Relaxed structures: Fm-3m Al(100) on I4/mmm Rb2HgO2(001)

17 cells of Al(100) on 8 of Rb2HgO2(001), with [053] along [1-10]; the film is strained by −0.3% and −0.3% in the plane and +0.5% along its normal. The learned potential PET-MAD placed the film on the substrate, for up to three pairs of terminations. DFT then relaxed up to 6 Å on each side of the interface, with the rest of the substrate held and the rest of the film rigid, and the same atoms of each slab alone.

The interface (Al102Hg24O48Rb48), relaxed in r2SCAN+rVV10:
222
Lattice="8.1744 8.1744 0 -8.1744 8.1744 0 0 0 46.08" pbc="T T F"
Rb -2.037 2.052 6.545
Rb 2.05 2.052 6.545
Rb -6.124 6.139 6.545
Rb -2.037 6.139 6.545
Rb 2.05 6.139 6.545
Rb 6.137 6.139 6.545
Rb -2.037 10.226 6.545
Rb 2.05 10.226 6.545
O 0.009 0.011 7.046
O -4.079 4.098 7.046
O 0.009 4.098 7.046
O 4.096 4.098 7.046
O -4.079 8.185 7.046
O 0.009 8.185 7.046
O 4.096 8.185 7.046
O 0.009 12.273 7.046
Hg 0.004 0.006 9.015
Hg -4.083 4.093 9.015
Hg 0.004 4.093 9.015
Hg 4.091 4.093 9.015
Hg -4.083 8.18 9.015
Hg 0.004 8.18 9.015
Hg 4.091 8.18 9.015
Hg 0.004 12.268 9.015
O 0 0 10.984
O -4.087 4.087 10.984
O 0 4.087 10.984
O 4.087 4.087 10.984
O -4.087 8.174 10.984
O 0 8.174 10.984
O 4.087 8.174 10.984
O 0 12.261 10.984
Rb -2.044 2.044 11.387
Rb 2.044 2.044 11.387
Rb -6.131 6.131 11.387
Rb -2.044 6.131 11.387
Rb 2.044 6.131 11.387
Rb 6.131 6.131 11.387
Rb -2.044 10.218 11.387
Rb 2.044 10.218 11.387
Rb 0 0 13.745
Rb -4.087 4.087 13.745
Rb 0 4.087 13.745
Rb 4.087 4.087 13.745
Rb -4.087 8.174 13.745
Rb 0 8.174 13.745
Rb 4.087 8.174 13.745
Rb 0 12.261 13.745
O -2.044 2.044 14.148
O 2.044 2.044 14.148
O -6.131 6.131 14.148
O -2.044 6.131 14.148
O 2.044 6.131 14.148
O 6.131 6.131 14.148
O -2.044 10.218 14.148
O 2.044 10.218 14.148
Hg -2.044 2.044 16.132
Hg 2.044 2.044 16.132
Hg -6.131 6.131 16.132
Hg -2.044 6.131 16.132
Hg 2.044 6.131 16.132
Hg 6.131 6.131 16.132
Hg -2.044 10.218 16.132
Hg 2.044 10.218 16.132
O -2.044 2.044 18.116
O 2.044 2.044 18.116
O -6.131 6.131 18.116
O -2.044 6.131 18.116
O 2.044 6.131 18.116
O 6.131 6.131 18.116
O -2.044 10.218 18.116
O 2.044 10.218 18.116
Rb 0 0 18.518
Rb -4.087 4.087 18.518
Rb 0 4.087 18.518
Rb 4.087 4.087 18.518
Rb -4.087 8.174 18.518
Rb 0 8.174 18.518
Rb 4.087 8.174 18.518
Rb 0 12.261 18.518
Rb -2.044 2.044 20.876
Rb 2.044 2.044 20.876
Rb -6.131 6.131 20.876
Rb -2.044 6.131 20.876
Rb 2.044 6.131 20.876
Rb 6.131 6.131 20.876
Rb -2.044 10.218 20.876
Rb 2.044 10.218 20.876
O 0.001 0.001 21.274
O -4.087 4.088 21.274
O 0.001 4.088 21.273
O 4.088 4.088 21.273
O -4.087 8.175 21.275
O 0.001 8.174 21.273
O 4.087 8.176 21.273
O 0 12.262 21.274
Hg -0.001 4.085 23.241
Hg 4.085 4.086 23.241
Hg -4.089 8.169 23.243
Hg -0.002 8.168 23.241
Hg 4.081 8.173 23.241
Hg 8.171 8.173 23.243
Hg -0.006 12.257 23.242
Hg 4.082 12.256 23.242
O -0.003 4.081 25.198
O 4.082 4.083 25.198
O -4.092 8.162 25.2
O -0.007 8.161 25.198
O 4.076 8.171 25.198
O 8.166 8.171 25.2
O -0.013 12.252 25.199
O 4.075 12.251 25.199
Rb -2.043 6.111 25.724
Rb 2.045 6.128 25.741
Rb 6.12 6.137 25.722
Rb -6.127 10.216 25.715
Rb -2.05 10.203 25.722
Rb 2.022 10.205 25.734
Rb 6.12 10.219 25.721
Rb 2.03 14.294 25.71
Al -3.421 4.794 29.349
Al -4.385 8.64 29.33
Al 0.914 12.007 29.344
Al -0.053 15.846 29.327
Al 1.378 1.903 29.412
Al -1.017 3.351 29.362
Al 2.824 4.306 29.356
Al 0.418 5.756 29.371
Al -5.819 6.237 29.421
Al 4.271 6.708 29.361
Al -1.98 7.209 29.395
Al 1.871 8.158 29.367
Al 5.717 9.107 29.39
Al -0.529 9.604 29.369
Al 3.323 10.562 29.383
Al -2.946 11.047 29.386
Al -1.492 13.438 29.397
Al -0.539 1.421 31.446
Al 0.904 3.833 31.446
Al 4.749 4.792 31.446
Al -1.5 5.272 31.443
Al 2.349 6.232 31.439
Al -3.898 6.719 31.447
Al 6.199 7.192 31.443
Al -0.052 7.679 31.445
Al -6.306 8.158 31.447
Al 3.792 8.634 31.445
Al -2.462 9.123 31.444
Al 1.39 10.083 31.441
Al -4.864 10.56 31.445
Al 5.238 11.045 31.444
Al -1.011 11.521 31.446
Al 2.834 12.482 31.447
Al 0.426 13.927 31.446
Al 1.387 1.907 33.51
Al -1.016 3.348 33.508
Al 2.83 4.31 33.508
Al -3.421 4.792 33.508
Al 0.426 5.754 33.508
Al -5.824 6.233 33.51
Al 4.273 6.715 33.508
Al -1.977 7.196 33.509
Al 1.869 8.157 33.508
Al -4.382 8.638 33.508
Al 5.715 9.119 33.509
Al -0.535 9.599 33.508
Al 3.312 10.56 33.509
Al -2.939 11.043 33.509
Al 0.908 12.004 33.508
Al -1.498 13.445 33.509
Al -0.054 15.85 33.508
Al -0.535 1.425 35.507
Al 0.907 3.83 35.507
Al 4.754 4.791 35.507
Al -1.497 5.272 35.507
Al 2.35 6.234 35.507
Al -3.901 6.715 35.507
Al 6.196 7.196 35.507
Al -0.055 7.676 35.507
Al -6.305 8.157 35.507
Al 3.792 8.638 35.507
Al -2.459 9.119 35.507
Al 1.388 10.081 35.507
Al -4.863 10.561 35.507
Al 5.235 11.042 35.507
Al -1.016 11.523 35.507
Al 2.831 12.485 35.507
Al 0.426 13.927 35.507
Al 1.388 1.906 37.526
Al -1.016 3.349 37.526
Al 2.83 4.311 37.526
Al -3.421 4.791 37.526
Al 0.426 5.753 37.526
Al -5.825 6.234 37.526
Al 4.273 6.715 37.526
Al -1.978 7.196 37.526
Al 1.869 8.157 37.526
Al -4.382 8.638 37.526
Al 5.715 9.119 37.526
Al -0.536 9.6 37.526
Al 3.311 10.562 37.526
Al -2.94 11.042 37.526
Al 0.907 12.004 37.526
Al -1.497 13.447 37.526
Al -0.055 15.851 37.526
Al -0.534 1.424 39.56
Al 0.908 3.828 39.56
Al 4.755 4.79 39.56
Al -1.496 5.27 39.56
Al 2.351 6.232 39.56
Al -3.9 6.713 39.56
Al 6.198 7.194 39.56
Al -0.053 7.675 39.56
Al -6.304 8.156 39.56
Al 3.793 8.636 39.56
Al -2.457 9.117 39.56
Al 1.389 10.079 39.56
Al -4.862 10.56 39.56
Al 5.236 11.041 39.56
Al -1.015 11.521 39.56
Al 2.832 12.483 39.56
Al 0.428 13.926 39.56

The strained slab of Fm-3m Al(100) alone (Al102), relaxed in r2SCAN+rVV10:
102
Lattice="8.1744 8.1744 0 -8.1744 8.1744 0 0 0 24" pbc="T T F"
Al 1.387 1.905 6.864
Al -1.018 3.348 6.864
Al 2.829 4.309 6.864
Al -3.422 4.79 6.864
Al 0.425 5.752 6.864
Al -5.826 6.233 6.864
Al 4.272 6.714 6.864
Al -1.979 7.194 6.864
Al 1.867 8.156 6.864
Al -4.384 8.637 6.864
Al 5.714 9.118 6.864
Al -0.537 9.599 6.864
Al 3.31 10.56 6.864
Al -2.941 11.041 6.864
Al 0.906 12.003 6.864
Al -1.499 13.445 6.864
Al -0.056 15.85 6.864
Al -0.537 1.424 8.944
Al 0.906 3.829 8.944
Al 4.752 4.79 8.944
Al -1.499 5.271 8.944
Al 2.348 6.233 8.944
Al -3.903 6.714 8.944
Al 6.195 7.194 8.944
Al -0.056 7.675 8.944
Al -6.307 8.156 8.944
Al 3.791 8.637 8.944
Al -2.46 9.118 8.944
Al 1.387 10.08 8.944
Al -4.864 10.56 8.944
Al 5.233 11.041 8.944
Al -1.018 11.522 8.944
Al 2.829 12.484 8.944
Al 0.425 13.926 8.944
Al 1.386 1.905 11.013
Al -1.018 3.348 11.013
Al 2.829 4.309 11.013
Al -3.422 4.79 11.013
Al 0.425 5.752 11.013
Al -5.826 6.233 11.013
Al 4.271 6.713 11.013
Al -1.98 7.194 11.013
Al 1.867 8.156 11.013
Al -4.384 8.637 11.013
Al 5.714 9.118 11.013
Al -0.537 9.599 11.013
Al 3.31 10.56 11.013
Al -2.941 11.041 11.013
Al 0.905 12.003 11.013
Al -1.499 13.445 11.013
Al -0.056 15.85 11.013
Al -0.537 1.424 13.012
Al 0.905 3.829 13.012
Al 4.752 4.79 13.012
Al -1.499 5.271 13.012
Al 2.348 6.233 13.012
Al -3.903 6.714 13.012
Al 6.194 7.194 13.012
Al -0.057 7.675 13.012
Al -6.307 8.156 13.012
Al 3.79 8.637 13.012
Al -2.461 9.118 13.012
Al 1.386 10.079 13.012
Al -4.865 10.56 13.012
Al 5.233 11.041 13.012
Al -1.018 11.522 13.012
Al 2.829 12.484 13.012
Al 0.424 13.926 13.012
Al 1.386 1.905 15.031
Al -1.018 3.348 15.031
Al 2.828 4.309 15.031
Al -3.423 4.79 15.031
Al 0.424 5.752 15.031
Al -5.827 6.233 15.031
Al 4.271 6.714 15.031
Al -1.98 7.194 15.031
Al 1.867 8.156 15.031
Al -4.384 8.637 15.031
Al 5.713 9.118 15.031
Al -0.538 9.599 15.031
Al 3.309 10.56 15.031
Al -2.942 11.041 15.031
Al 0.905 12.003 15.031
Al -1.499 13.445 15.031
Al -0.057 15.85 15.031
Al -0.536 1.423 17.065
Al 0.907 3.827 17.065
Al 4.753 4.789 17.065
Al -1.498 5.269 17.065
Al 2.349 6.231 17.065
Al -3.902 6.712 17.065
Al 6.196 7.193 17.065
Al -0.055 7.674 17.065
Al -6.306 8.155 17.065
Al 3.791 8.635 17.065
Al -2.459 9.116 17.065
Al 1.387 10.078 17.065
Al -4.864 10.559 17.065
Al 5.234 11.04 17.065
Al -1.017 11.52 17.065
Al 2.83 12.482 17.065
Al 0.426 13.925 17.065
